Relaxed structures from a DFT study of the reaction Ge2H6(g) → GeH3* + GeH3* (dissociative adsorption) at the two atoms of one dimer (bare Si and bare Si) on otherwise H-covered Si(001)-2×1, with one Sn atom just under the site

They can include metastable forms and reference structures, such as a clean host or a free molecule. Learned potentials proposed many of the starting structures, and made any amorphous part.

A slab (H46Si111Sn), relaxed in r2SCAN+rVV10 with the first 64 atoms held:
158
Lattice="15.3748 0 0 0 15.3748 0 0 0 22.5" pbc="T T F"
H 1.922 0.789 6
H 5.766 0.789 6
H 9.609 0.789 6
H 13.453 0.789 6
H 1.922 3.055 6
H 5.766 3.055 6
H 9.609 3.055 6
H 13.453 3.055 6
H 1.922 4.633 6
H 5.766 4.633 6
H 9.609 4.633 6
H 13.453 4.633 6
H 1.922 6.899 6
H 5.766 6.899 6
H 9.609 6.899 6
H 13.453 6.899 6
H 1.922 8.476 6
H 5.766 8.476 6
H 9.609 8.476 6
H 13.453 8.476 6
H 1.922 10.742 6
H 5.766 10.742 6
H 9.609 10.742 6
H 13.453 10.742 6
H 1.922 12.32 6
H 5.766 12.32 6
H 9.609 12.32 6
H 13.453 12.32 6
H 1.922 14.586 6
H 5.766 14.586 6
H 9.609 14.586 6
H 13.453 14.586 6
Si 1.922 1.922 6.968
Si 5.766 1.922 6.968
Si 9.609 1.922 6.968
Si 13.453 1.922 6.968
Si 1.922 5.766 6.968
Si 5.766 5.766 6.968
Si 9.609 5.766 6.968
Si 13.453 5.766 6.968
Si 1.922 9.609 6.968
Si 5.766 9.609 6.968
Si 9.609 9.609 6.968
Si 13.453 9.609 6.968
Si 1.922 13.453 6.968
Si 5.766 13.453 6.968
Si 9.609 13.453 6.968
Si 13.453 13.453 6.968
Si 0 1.922 8.327
Si 3.844 1.922 8.327
Si 7.687 1.922 8.327
Si 11.531 1.922 8.327
Si 0 5.766 8.327
Si 3.844 5.766 8.327
Si 7.687 5.766 8.327
Si 11.531 5.766 8.327
Si 0 9.609 8.327
Si 3.844 9.609 8.327
Si 7.687 9.609 8.327
Si 11.531 9.609 8.327
Si 0 13.453 8.327
Si 3.844 13.453 8.327
Si 7.687 13.453 8.327
Si 11.531 13.453 8.327
Si 3.881 0.002 9.685
Si 7.657 0.001 9.686
Si 11.566 0 9.682
Si 15.347 -0.001 9.682
Si 3.871 3.84 9.682
Si 7.654 3.847 9.69
Si 11.569 3.839 9.677
Si 15.337 3.843 9.683
Si 3.867 7.693 9.681
Si 7.651 7.684 9.695
Si 11.553 7.69 9.687
Si 15.334 7.688 9.683
Si 3.888 11.528 9.69
Si 7.656 11.53 9.685
Si 11.572 11.533 9.677
Si 15.352 11.532 9.681
Si 9.619 11.535 10.944
Si 1.926 0 10.958
Si 9.615 0.003 10.959
Si 1.914 3.841 10.956
Si 9.622 3.834 10.95
Si 1.911 7.691 10.956
Si 9.607 7.683 10.98
Si 1.93 11.531 10.959
Si 5.769 0.006 11.131
Si 5.754 3.839 11.127
Si 13.449 3.844 11.128
Si 5.747 7.702 11.127
Si 13.442 7.684 11.125
Si 5.777 11.518 11.144
Si 13.462 11.538 11.114
Si 13.458 15.37 11.117
Si 1.926 1.921 12.275
Si 9.621 1.923 12.28
Si 9.623 5.745 12.277
Si 1.863 5.766 12.264
Si 1.927 9.61 12.276
Si 9.59 9.622 12.28
Si 1.928 13.453 12.274
Si 9.615 13.452 12.264
Si 5.773 1.927 12.545
Si 13.463 1.913 12.517
Si 5.634 5.772 12.492
Si 13.44 5.768 12.537
Si 13.47 9.616 12.507
Si 5.768 13.454 12.526
Si 13.459 13.452 12.523
Si 5.793 9.599 12.571
Si 0.11 1.916 13.763
Si 3.734 1.925 13.775
Si 7.817 1.893 13.781
Si 11.444 1.907 13.762
Si 11.428 5.722 13.799
Si 0.08 5.765 13.778
Si 3.652 5.768 13.754
Si 0.111 9.615 13.765
Si 3.737 9.605 13.776
Si 7.834 9.59 13.836
Si 11.453 9.664 13.753
Si 0.114 13.453 13.765
Si 3.739 13.452 13.77
Si 7.801 13.453 13.752
Si 11.427 13.45 13.758
Sn 7.714 5.828 14.006
Si 10.487 7.723 14.586
Si 3.126 -0.001 14.99
Si 0.696 3.838 14.989
Si 3.102 3.844 14.988
Si 10.852 3.791 15.034
Si 0.694 7.692 14.99
Si 3.099 7.689 14.991
Si 0.719 11.534 14.987
Si 3.127 11.53 14.99
Si 8.388 11.555 14.982
Si 10.793 11.551 14.996
Si 8.415 15.348 14.978
Si 0.718 15.373 14.987
Si 10.823 15.365 14.983
Si 8.463 3.67 15.167
Si 8.348 7.898 15.434
H 3.659 -0.001 16.385
H 0.154 3.83 16.381
H 11.477 3.803 16.389
H 3.645 3.869 16.379
H 0.152 7.7 16.381
H 3.64 7.662 16.382
H 0.179 11.532 16.379
H 3.659 11.533 16.386
H 11.352 11.533 16.379
H 7.869 11.573 16.381
H 0.179 15.372 16.379
H 7.877 15.354 16.37
H 11.362 15.362 16.375
H 8.018 3.503 16.582

A slab (H46Si111Sn), relaxed in r2SCAN+rVV10 with the first 64 atoms held:
158
Lattice="15.3748 0 0 0 15.3748 0 0 0 22.5" pbc="T T F"
H 1.922 0.789 6
H 5.766 0.789 6
H 9.609 0.789 6
H 13.453 0.789 6
H 1.922 3.055 6
H 5.766 3.055 6
H 9.609 3.055 6
H 13.453 3.055 6
H 1.922 4.633 6
H 5.766 4.633 6
H 9.609 4.633 6
H 13.453 4.633 6
H 1.922 6.899 6
H 5.766 6.899 6
H 9.609 6.899 6
H 13.453 6.899 6
H 1.922 8.476 6
H 5.766 8.476 6
H 9.609 8.476 6
H 13.453 8.476 6
H 1.922 10.742 6
H 5.766 10.742 6
H 9.609 10.742 6
H 13.453 10.742 6
H 1.922 12.32 6
H 5.766 12.32 6
H 9.609 12.32 6
H 13.453 12.32 6
H 1.922 14.586 6
H 5.766 14.586 6
H 9.609 14.586 6
H 13.453 14.586 6
Si 1.922 1.922 6.968
Si 5.766 1.922 6.968
Si 9.609 1.922 6.968
Si 13.453 1.922 6.968
Si 1.922 5.766 6.968
Si 5.766 5.766 6.968
Si 9.609 5.766 6.968
Si 13.453 5.766 6.968
Si 1.922 9.609 6.968
Si 5.766 9.609 6.968
Si 9.609 9.609 6.968
Si 13.453 9.609 6.968
Si 1.922 13.453 6.968
Si 5.766 13.453 6.968
Si 9.609 13.453 6.968
Si 13.453 13.453 6.968
Si 0 1.922 8.327
Si 3.844 1.922 8.327
Si 7.687 1.922 8.327
Si 11.531 1.922 8.327
Si 0 5.766 8.327
Si 3.844 5.766 8.327
Si 7.687 5.766 8.327
Si 11.531 5.766 8.327
Si 0 9.609 8.327
Si 3.844 9.609 8.327
Si 7.687 9.609 8.327
Si 11.531 9.609 8.327
Si 0 13.453 8.327
Si 3.844 13.453 8.327
Si 7.687 13.453 8.327
Si 11.531 13.453 8.327
Si 3.886 0.001 9.689
Si 7.661 0.001 9.687
Si 11.57 0 9.681
Si 15.352 -0.001 9.679
Si 3.862 3.838 9.679
Si 7.65 3.845 9.687
Si 11.558 3.843 9.685
Si 15.328 3.844 9.684
Si 3.866 7.692 9.68
Si 7.663 7.684 9.695
Si 11.562 7.688 9.689
Si 15.331 7.688 9.683
Si 3.881 11.529 9.687
Si 7.654 11.532 9.68
Si 11.573 11.532 9.677
Si 15.347 11.531 9.682
Si 9.614 11.542 10.937
Si 1.93 -0.001 10.959
Si 9.619 0.006 10.959
Si 1.907 3.84 10.955
Si 9.604 3.847 10.962
Si 1.91 7.69 10.955
Si 9.616 7.686 10.984
Si 1.927 11.53 10.959
Si 5.777 0.003 11.137
Si 5.748 3.826 11.116
Si 13.442 3.852 11.136
Si 5.756 7.698 11.115
Si 13.449 7.684 11.137
Si 5.772 11.527 11.132
Si 13.46 11.529 11.121
Si 13.465 15.371 11.112
Si 1.928 1.921 12.275
Si 9.629 1.926 12.278
Si 1.858 5.765 12.263
Si 9.665 5.759 12.295
Si 1.928 9.609 12.276
Si 9.663 9.633 12.269
Si 1.932 13.452 12.274
Si 9.625 13.453 12.263
Si 13.469 1.912 12.51
Si 5.612 5.763 12.468
Si 5.773 9.602 12.543
Si 13.458 9.614 12.527
Si 5.775 13.449 12.534
Si 13.468 13.453 12.514
Si 5.779 1.926 12.553
Si 13.423 5.768 12.558
Si 0.112 1.916 13.763
Si 3.736 1.923 13.776
Si 7.831 1.875 13.785
Si 11.456 1.913 13.756
Si 0.076 5.767 13.778
Si 3.647 5.764 13.752
Si 11.415 5.815 13.84
Si 0.112 9.612 13.764
Si 3.736 9.606 13.779
Si 11.448 9.576 13.792
Si 7.828 9.685 13.769
Si 7.816 13.441 13.759
Si 0.117 13.451 13.764
Si 3.742 13.452 13.772
Si 11.442 13.45 13.75
Sn 7.669 5.701 13.998
Si 8.853 7.821 14.694
Si 0.695 3.839 14.989
Si 3.101 3.841 14.989
Si 10.925 3.82 15.021
Si 0.698 7.691 14.992
Si 3.104 7.686 14.99
Si 0.72 11.53 14.987
Si 3.128 11.532 14.992
Si 10.873 11.53 14.981
Si 8.469 11.566 15
Si 8.435 15.334 14.983
Si 0.72 15.372 14.986
Si 3.128 15.373 14.991
Si 10.842 15.366 14.977
Si 8.541 3.619 15.182
Si 11.084 7.729 15.239
H 3.662 -0.001 16.385
H 0.158 3.827 16.382
H 11.521 3.783 16.39
H 3.648 3.871 16.377
H 0.162 7.7 16.385
H 3.655 7.657 16.377
H 0.184 11.533 16.38
H 3.663 11.532 16.386
H 7.912 11.541 16.384
H 11.399 11.557 16.379
H 7.896 15.346 16.376
H 0.182 15.371 16.379
H 11.381 15.362 16.369
H 8.054 3.507 16.587

A slab (H46Si111Sn), relaxed in r2SCAN+rVV10 with the first 64 atoms held:
158
Lattice="15.3748 0 0 0 15.3748 0 0 0 27.5" pbc="T T F"
H 1.922 0.789 6
H 5.766 0.789 6
H 9.609 0.789 6
H 13.453 0.789 6
H 1.922 3.055 6
H 5.766 3.055 6
H 9.609 3.055 6
H 13.453 3.055 6
H 1.922 4.633 6
H 5.766 4.633 6
H 9.609 4.633 6
H 13.453 4.633 6
H 1.922 6.899 6
H 5.766 6.899 6
H 9.609 6.899 6
H 13.453 6.899 6
H 1.922 8.476 6
H 5.766 8.476 6
H 9.609 8.476 6
H 13.453 8.476 6
H 1.922 10.742 6
H 5.766 10.742 6
H 9.609 10.742 6
H 13.453 10.742 6
H 1.922 12.32 6
H 5.766 12.32 6
H 9.609 12.32 6
H 13.453 12.32 6
H 1.922 14.586 6
H 5.766 14.586 6
H 9.609 14.586 6
H 13.453 14.586 6
Si 1.922 1.922 6.968
Si 5.766 1.922 6.968
Si 9.609 1.922 6.968
Si 13.453 1.922 6.968
Si 1.922 5.766 6.968
Si 5.766 5.766 6.968
Si 9.609 5.766 6.968
Si 13.453 5.766 6.968
Si 1.922 9.609 6.968
Si 5.766 9.609 6.968
Si 9.609 9.609 6.968
Si 13.453 9.609 6.968
Si 1.922 13.453 6.968
Si 5.766 13.453 6.968
Si 9.609 13.453 6.968
Si 13.453 13.453 6.968
Si 0 1.922 8.327
Si 3.844 1.922 8.327
Si 7.687 1.922 8.327
Si 11.531 1.922 8.327
Si 0 5.766 8.327
Si 3.844 5.766 8.327
Si 7.687 5.766 8.327
Si 11.531 5.766 8.327
Si 0 9.609 8.327
Si 3.844 9.609 8.327
Si 7.687 9.609 8.327
Si 11.531 9.609 8.327
Si 0 13.453 8.327
Si 3.844 13.453 8.327
Si 7.687 13.453 8.327
Si 11.531 13.453 8.327
Si 3.881 0.002 9.685
Si 7.657 0.001 9.686
Si 11.566 0 9.681
Si 15.348 -0.001 9.682
Si 3.871 3.84 9.682
Si 7.654 3.847 9.69
Si 11.569 3.839 9.677
Si 15.337 3.843 9.683
Si 3.867 7.693 9.681
Si 7.65 7.684 9.694
Si 11.552 7.69 9.687
Si 15.334 7.688 9.683
Si 3.888 11.527 9.69
Si 7.656 11.53 9.684
Si 11.572 11.533 9.676
Si 15.352 11.532 9.681
Si 9.622 3.833 10.95
Si 9.619 11.536 10.943
Si 1.926 0 10.959
Si 9.615 0.003 10.958
Si 1.914 3.841 10.956
Si 1.911 7.691 10.956
Si 9.606 7.683 10.979
Si 1.93 11.531 10.959
Si 5.769 0.006 11.131
Si 5.754 3.839 11.127
Si 13.449 3.843 11.128
Si 5.747 7.702 11.127
Si 13.442 7.684 11.125
Si 5.777 11.518 11.145
Si 13.462 11.538 11.114
Si 13.458 15.37 11.117
Si 1.926 1.921 12.275
Si 9.621 1.922 12.28
Si 9.621 5.744 12.276
Si 1.863 5.766 12.264
Si 1.927 9.61 12.276
Si 9.587 9.623 12.279
Si 1.928 13.453 12.275
Si 9.614 13.452 12.264
Si 5.773 1.927 12.545
Si 13.463 1.913 12.517
Si 5.633 5.773 12.493
Si 13.439 5.767 12.537
Si 13.469 9.616 12.507
Si 5.767 13.454 12.526
Si 13.459 13.452 12.523
Si 5.791 9.599 12.571
Si 0.11 1.916 13.764
Si 3.733 1.924 13.775
Si 7.817 1.893 13.78
Si 11.444 1.906 13.762
Si 11.427 5.72 13.799
Si 0.079 5.765 13.779
Si 3.651 5.768 13.755
Si 0.11 9.615 13.765
Si 3.735 9.605 13.777
Si 7.833 9.592 13.836
Si 11.451 9.664 13.752
Si 0.113 13.453 13.765
Si 3.738 13.452 13.771
Si 7.801 13.454 13.752
Si 11.427 13.45 13.758
Sn 7.714 5.827 14.006
Si 10.487 7.722 14.583
Si 3.126 -0.001 14.99
Si 0.695 3.838 14.99
Si 3.102 3.844 14.989
Si 10.851 3.789 15.034
Si 0.692 7.692 14.99
Si 3.097 7.689 14.992
Si 0.719 11.534 14.988
Si 3.127 11.53 14.991
Si 8.387 11.556 14.982
Si 10.792 11.552 14.995
Si 8.415 15.349 14.978
Si 0.718 15.373 14.987
Si 10.822 15.365 14.983
Si 8.462 3.669 15.168
Si 8.349 7.897 15.432
H 3.659 -0.001 16.385
H 0.154 3.83 16.381
H 11.478 3.802 16.389
H 3.645 3.868 16.379
H 0.148 7.7 16.381
H 3.637 7.662 16.383
H 0.178 11.532 16.38
H 3.658 11.534 16.386
H 11.352 11.533 16.378
H 7.868 11.575 16.382
H 0.179 15.373 16.379
H 7.877 15.354 16.37
H 11.362 15.362 16.375
H 8.017 3.502 16.582

A slab (Ge2H52Si111Sn), relaxed in r2SCAN+rVV10 with the first 64 atoms held:
166
Lattice="15.3748 0 0 0 15.3748 0 0 0 27.5" pbc="T T F"
H 1.922 0.789 6
H 5.766 0.789 6
H 9.609 0.789 6
H 13.453 0.789 6
H 1.922 3.055 6
H 5.766 3.055 6
H 9.609 3.055 6
H 13.453 3.055 6
H 1.922 4.633 6
H 5.766 4.633 6
H 9.609 4.633 6
H 13.453 4.633 6
H 1.922 6.899 6
H 5.766 6.899 6
H 9.609 6.899 6
H 13.453 6.899 6
H 1.922 8.476 6
H 5.766 8.476 6
H 9.609 8.476 6
H 13.453 8.476 6
H 1.922 10.742 6
H 5.766 10.742 6
H 9.609 10.742 6
H 13.453 10.742 6
H 1.922 12.32 6
H 5.766 12.32 6
H 9.609 12.32 6
H 13.453 12.32 6
H 1.922 14.586 6
H 5.766 14.586 6
H 9.609 14.586 6
H 13.453 14.586 6
Si 1.922 1.922 6.968
Si 5.766 1.922 6.968
Si 9.609 1.922 6.968
Si 13.453 1.922 6.968
Si 1.922 5.766 6.968
Si 5.766 5.766 6.968
Si 9.609 5.766 6.968
Si 13.453 5.766 6.968
Si 1.922 9.609 6.968
Si 5.766 9.609 6.968
Si 9.609 9.609 6.968
Si 13.453 9.609 6.968
Si 1.922 13.453 6.968
Si 5.766 13.453 6.968
Si 9.609 13.453 6.968
Si 13.453 13.453 6.968
Si 0 1.922 8.327
Si 3.844 1.922 8.327
Si 7.687 1.922 8.327
Si 11.531 1.922 8.327
Si 0 5.766 8.327
Si 3.844 5.766 8.327
Si 7.687 5.766 8.327
Si 11.531 5.766 8.327
Si 0 9.609 8.327
Si 3.844 9.609 8.327
Si 7.687 9.609 8.327
Si 11.531 9.609 8.327
Si 0 13.453 8.327
Si 3.844 13.453 8.327
Si 7.687 13.453 8.327
Si 11.531 13.453 8.327
Si 3.883 0.001 9.684
Si 7.659 0.001 9.685
Si 11.567 0 9.681
Si 15.347 -0.001 9.682
Si 3.872 3.841 9.682
Si 7.658 3.847 9.691
Si 11.565 3.842 9.683
Si 15.335 3.843 9.684
Si 3.867 7.692 9.68
Si 7.651 7.684 9.691
Si 11.556 7.689 9.685
Si 15.334 7.688 9.683
Si 3.886 11.528 9.689
Si 7.654 11.532 9.682
Si 11.567 11.531 9.68
Si 15.348 11.531 9.682
Si 9.611 11.536 10.948
Si 9.616 0.006 10.959
Si 1.914 3.839 10.955
Si 9.619 3.843 10.965
Si 1.91 7.687 10.957
Si 9.609 7.684 10.969
Si 1.927 11.528 10.958
Si 1.928 15.37 10.956
Si 5.771 0.004 11.128
Si 5.758 3.838 11.123
Si 13.448 3.847 11.133
Si 5.748 7.702 11.121
Si 13.445 7.682 11.127
Si 5.776 11.519 11.14
Si 13.458 11.534 11.118
Si 13.458 15.37 11.119
Si 1.931 1.917 12.27
Si 9.622 1.925 12.283
Si 1.867 5.762 12.268
Si 9.623 5.761 12.283
Si 1.927 9.607 12.277
Si 9.574 9.618 12.27
Si 1.928 13.45 12.275
Si 9.613 13.455 12.265
Si 5.781 1.925 12.538
Si 13.463 1.914 12.519
Si 5.653 5.772 12.484
Si 13.439 5.771 12.548
Si 13.461 9.61 12.514
Si 5.77 13.453 12.523
Si 13.458 13.451 12.524
Si 5.799 9.6 12.56
Si 3.671 5.763 13.741
Si 11.422 9.65 13.729
Si 0.116 1.909 13.757
Si 3.743 1.917 13.765
Si 7.818 1.9 13.782
Si 11.445 1.911 13.766
Si 11.418 5.747 13.799
Si 0.084 5.756 13.79
Si 0.109 9.611 13.768
Si 3.745 9.606 13.766
Si 7.829 9.567 13.832
Si 0.113 13.45 13.765
Si 3.741 13.449 13.768
Si 7.8 13.455 13.754
Si 11.426 13.452 13.76
Sn 7.719 5.876 14.015
Si 10.535 7.736 14.743
Si 0.724 3.822 14.983
Si 3.126 3.839 14.976
Si 10.845 3.805 15.023
Si 0.728 7.688 14.98
Si 3.128 7.685 14.979
Si 0.723 11.53 14.987
Si 3.132 11.526 14.988
Si 8.381 11.543 14.967
Si 10.788 11.542 14.977
Si 0.724 15.37 14.986
Si 3.132 15.371 14.987
Si 8.412 15.352 14.979
Si 10.82 15.367 14.986
Si 8.454 3.693 15.152
Si 8.292 7.926 15.51
H 0.185 0 16.379
H 3.664 -0.001 16.382
H 0.211 3.785 16.385
H 11.456 3.809 16.387
H 3.666 3.861 16.368
H 0.223 7.704 16.388
H 3.658 7.66 16.374
H 11.271 7.706 16.359
H 13.323 9.119 16.366
H 0.184 11.528 16.382
H 3.661 11.528 16.384
H 11.348 11.516 16.364
H 7.869 11.561 16.37
H 7.877 15.358 16.373
H 11.36 15.363 16.379
H 8.021 3.518 16.57
H 13.795 5.371 16.674
Ge 12.489 8.22 17.267
Ge 13.487 6.145 17.944
H 11.763 9.031 18.332
H 14.756 6.424 18.733
H 12.478 5.394 18.8

A slab (Ge2H52Si111Sn), relaxed in r2SCAN+rVV10 with the first 64 atoms held:
166
Lattice="15.3748 0 0 0 15.3748 0 0 0 27.5" pbc="T T F"
H 1.922 0.789 6
H 5.766 0.789 6
H 9.609 0.789 6
H 13.453 0.789 6
H 1.922 3.055 6
H 5.766 3.055 6
H 9.609 3.055 6
H 13.453 3.055 6
H 1.922 4.633 6
H 5.766 4.633 6
H 9.609 4.633 6
H 13.453 4.633 6
H 1.922 6.899 6
H 5.766 6.899 6
H 9.609 6.899 6
H 13.453 6.899 6
H 1.922 8.476 6
H 5.766 8.476 6
H 9.609 8.476 6
H 13.453 8.476 6
H 1.922 10.742 6
H 5.766 10.742 6
H 9.609 10.742 6
H 13.453 10.742 6
H 1.922 12.32 6
H 5.766 12.32 6
H 9.609 12.32 6
H 13.453 12.32 6
H 1.922 14.586 6
H 5.766 14.586 6
H 9.609 14.586 6
H 13.453 14.586 6
Si 1.922 1.922 6.968
Si 5.766 1.922 6.968
Si 9.609 1.922 6.968
Si 13.453 1.922 6.968
Si 1.922 5.766 6.968
Si 5.766 5.766 6.968
Si 9.609 5.766 6.968
Si 13.453 5.766 6.968
Si 1.922 9.609 6.968
Si 5.766 9.609 6.968
Si 9.609 9.609 6.968
Si 13.453 9.609 6.968
Si 1.922 13.453 6.968
Si 5.766 13.453 6.968
Si 9.609 13.453 6.968
Si 13.453 13.453 6.968
Si 0 1.922 8.327
Si 3.844 1.922 8.327
Si 7.687 1.922 8.327
Si 11.531 1.922 8.327
Si 0 5.766 8.327
Si 3.844 5.766 8.327
Si 7.687 5.766 8.327
Si 11.531 5.766 8.327
Si 0 9.609 8.327
Si 3.844 9.609 8.327
Si 7.687 9.609 8.327
Si 11.531 9.609 8.327
Si 0 13.453 8.327
Si 3.844 13.453 8.327
Si 7.687 13.453 8.327
Si 11.531 13.453 8.327
Si 3.883 0.002 9.685
Si 7.659 0.001 9.686
Si 11.566 0 9.681
Si 15.348 -0.001 9.682
Si 3.87 3.841 9.682
Si 7.652 3.845 9.687
Si 11.563 3.841 9.682
Si 15.334 3.843 9.683
Si 3.868 7.693 9.681
Si 7.651 7.684 9.691
Si 11.555 7.69 9.684
Si 15.335 7.689 9.682
Si 3.889 11.527 9.69
Si 7.659 11.53 9.685
Si 11.569 11.531 9.681
Si 15.351 11.532 9.682
Si 1.928 0.003 10.956
Si 9.616 0 10.959
Si 1.912 3.843 10.955
Si 9.612 3.833 10.956
Si 1.911 7.693 10.957
Si 9.609 7.682 10.968
Si 1.93 11.531 10.958
Si 9.617 11.528 10.955
Si 5.772 0.007 11.13
Si 5.755 3.838 11.125
Si 13.447 3.846 11.13
Si 5.748 7.7 11.123
Si 13.445 7.686 11.124
Si 5.78 11.518 11.142
Si 13.461 11.536 11.118
Si 13.458 15.37 11.118
Si 1.926 1.924 12.275
Si 9.618 1.919 12.281
Si 9.61 5.749 12.266
Si 1.864 5.768 12.266
Si 1.929 9.612 12.279
Si 9.584 9.609 12.281
Si 1.933 13.456 12.271
Si 9.617 13.45 12.268
Si 5.777 1.928 12.544
Si 13.462 1.914 12.517
Si 5.647 5.771 12.489
Si 13.435 5.773 12.539
Si 13.467 9.613 12.515
Si 5.775 13.455 12.522
Si 13.459 13.452 12.524
Si 5.806 9.598 12.562
Si 3.663 5.766 13.745
Si 11.438 9.643 13.745
Si 0.11 1.918 13.763
Si 3.736 1.926 13.773
Si 7.817 1.897 13.785
Si 11.443 1.907 13.761
Si 11.404 5.737 13.768
Si 0.078 5.768 13.782
Si 0.112 9.621 13.774
Si 3.751 9.609 13.766
Si 7.836 9.561 13.84
Si 11.429 13.448 13.764
Si 0.117 13.459 13.759
Si 3.746 13.457 13.765
Si 7.804 13.45 13.756
Sn 7.719 5.871 14.013
Si 10.546 7.716 14.736
Si 0.722 0.001 14.985
Si 3.13 0.001 14.987
Si 0.699 3.84 14.988
Si 3.106 3.847 14.986
Si 10.849 3.804 15.013
Si 0.724 7.695 14.982
Si 3.125 7.691 14.98
Si 0.738 11.546 14.981
Si 3.143 11.533 14.982
Si 8.386 11.539 14.971
Si 10.794 11.537 14.987
Si 8.414 15.349 14.98
Si 10.821 15.365 14.986
Si 8.459 3.69 15.152
Si 8.308 7.914 15.513
H 11.366 7.853 16.308
H 3.662 0 16.383
H 0.159 3.83 16.382
H 11.476 3.818 16.37
H 3.646 3.872 16.378
H 13.303 6.299 16.37
H 0.217 7.698 16.39
H 3.653 7.664 16.377
H 3.667 11.535 16.381
H 11.349 11.515 16.376
H 0.218 11.569 16.381
H 7.87 11.561 16.372
H 0.183 15.371 16.378
H 7.879 15.353 16.374
H 11.361 15.365 16.378
H 8.029 3.518 16.572
H 13.937 10.012 17.078
Ge 12.449 7.176 17.275
H 11.586 6.332 18.202
Ge 13.522 9.107 18.223
H 14.738 8.661 19.022
H 12.522 9.81 19.127

A slab (Ge2H52Si111Sn), relaxed in r2SCAN+rVV10 with the first 64 atoms held:
166
Lattice="15.3748 0 0 0 15.3748 0 0 0 27.5" pbc="T T F"
H 1.922 0.789 6
H 5.766 0.789 6
H 9.609 0.789 6
H 13.453 0.789 6
H 1.922 3.055 6
H 5.766 3.055 6
H 9.609 3.055 6
H 13.453 3.055 6
H 1.922 4.633 6
H 5.766 4.633 6
H 9.609 4.633 6
H 13.453 4.633 6
H 1.922 6.899 6
H 5.766 6.899 6
H 9.609 6.899 6
H 13.453 6.899 6
H 1.922 8.476 6
H 5.766 8.476 6
H 9.609 8.476 6
H 13.453 8.476 6
H 1.922 10.742 6
H 5.766 10.742 6
H 9.609 10.742 6
H 13.453 10.742 6
H 1.922 12.32 6
H 5.766 12.32 6
H 9.609 12.32 6
H 13.453 12.32 6
H 1.922 14.586 6
H 5.766 14.586 6
H 9.609 14.586 6
H 13.453 14.586 6
Si 1.922 1.922 6.968
Si 5.766 1.922 6.968
Si 9.609 1.922 6.968
Si 13.453 1.922 6.968
Si 1.922 5.766 6.968
Si 5.766 5.766 6.968
Si 9.609 5.766 6.968
Si 13.453 5.766 6.968
Si 1.922 9.609 6.968
Si 5.766 9.609 6.968
Si 9.609 9.609 6.968
Si 13.453 9.609 6.968
Si 1.922 13.453 6.968
Si 5.766 13.453 6.968
Si 9.609 13.453 6.968
Si 13.453 13.453 6.968
Si 0 1.922 8.327
Si 3.844 1.922 8.327
Si 7.687 1.922 8.327
Si 11.531 1.922 8.327
Si 0 5.766 8.327
Si 3.844 5.766 8.327
Si 7.687 5.766 8.327
Si 11.531 5.766 8.327
Si 0 9.609 8.327
Si 3.844 9.609 8.327
Si 7.687 9.609 8.327
Si 11.531 9.609 8.327
Si 0 13.453 8.327
Si 3.844 13.453 8.327
Si 7.687 13.453 8.327
Si 11.531 13.453 8.327
Si 3.883 0.003 9.684
Si 7.659 0.002 9.685
Si 11.567 0 9.682
Si 15.347 -0.001 9.682
Si 3.869 3.84 9.681
Si 7.651 3.844 9.686
Si 11.563 3.841 9.681
Si 15.334 3.843 9.683
Si 3.867 7.693 9.68
Si 7.652 7.685 9.691
Si 11.556 7.691 9.685
Si 15.334 7.689 9.683
Si 3.889 11.528 9.689
Si 7.662 11.529 9.687
Si 11.569 11.531 9.682
Si 15.349 11.531 9.684
Si 1.928 0.004 10.956
Si 9.616 0.001 10.959
Si 1.911 3.843 10.955
Si 9.611 3.831 10.953
Si 1.91 7.694 10.957
Si 9.61 7.682 10.969
Si 1.93 11.532 10.958
Si 9.62 11.524 10.959
Si 5.772 0.008 11.128
Si 5.754 3.838 11.122
Si 13.447 3.846 11.13
Si 5.748 7.7 11.12
Si 13.445 7.688 11.128
Si 5.78 11.519 11.139
Si 13.46 11.534 11.122
Si 13.458 15.37 11.119
Si 1.926 1.924 12.275
Si 9.619 1.92 12.281
Si 9.608 5.748 12.262
Si 1.864 5.768 12.264
Si 1.93 9.613 12.279
Si 9.592 9.604 12.292
Si 1.933 13.457 12.27
Si 9.616 13.45 12.266
Si 5.776 1.928 12.542
Si 13.461 1.915 12.518
Si 5.645 5.77 12.484
Si 13.434 5.773 12.539
Si 13.465 9.613 12.526
Si 5.775 13.457 12.518
Si 13.46 13.451 12.526
Si 5.806 9.598 12.557
Si 3.663 5.766 13.743
Si 0.11 1.92 13.764
Si 3.736 1.928 13.772
Si 7.816 1.898 13.783
Si 11.443 1.908 13.764
Si 11.399 5.735 13.763
Si 0.078 5.769 13.781
Si 0.116 9.624 13.778
Si 3.754 9.608 13.763
Si 7.832 9.561 13.837
Si 11.441 9.638 13.772
Si 11.427 13.449 13.763
Si 0.12 13.46 13.76
Si 3.749 13.46 13.761
Si 7.802 13.453 13.753
Sn 7.715 5.869 14.008
Si 10.533 7.705 14.745
Si 0.724 0.002 14.986
Si 3.132 0.002 14.986
Si 0.7 3.842 14.989
Si 3.107 3.848 14.985
Si 10.847 3.807 15.013
Si 0.727 7.694 14.98
Si 3.128 7.691 14.978
Si 0.751 11.549 14.982
Si 3.154 11.535 14.977
Si 8.377 11.54 14.968
Si 10.782 11.545 14.989
Si 8.412 15.35 14.979
Si 10.82 15.366 14.986
Si 8.456 3.691 15.151
Si 8.29 7.913 15.509
H 3.665 0 16.382
H 0.16 3.835 16.383
H 11.473 3.831 16.372
H 3.648 3.874 16.377
H 13.31 6.312 16.41
H 0.222 7.696 16.387
H 3.659 7.664 16.373
H 11.234 7.667 16.384
H 3.68 11.539 16.375
H 11.321 11.544 16.383
H 0.246 11.578 16.387
H 7.863 11.562 16.37
H 0.186 15.371 16.379
H 7.876 15.353 16.373
H 11.359 15.363 16.379
H 13.706 10.068 16.509
H 8.024 3.519 16.57
Ge 12.487 7.24 17.291
Ge 13.467 9.362 17.832
H 11.808 6.468 18.415
H 14.775 9.168 18.581
H 12.474 10.141 18.681
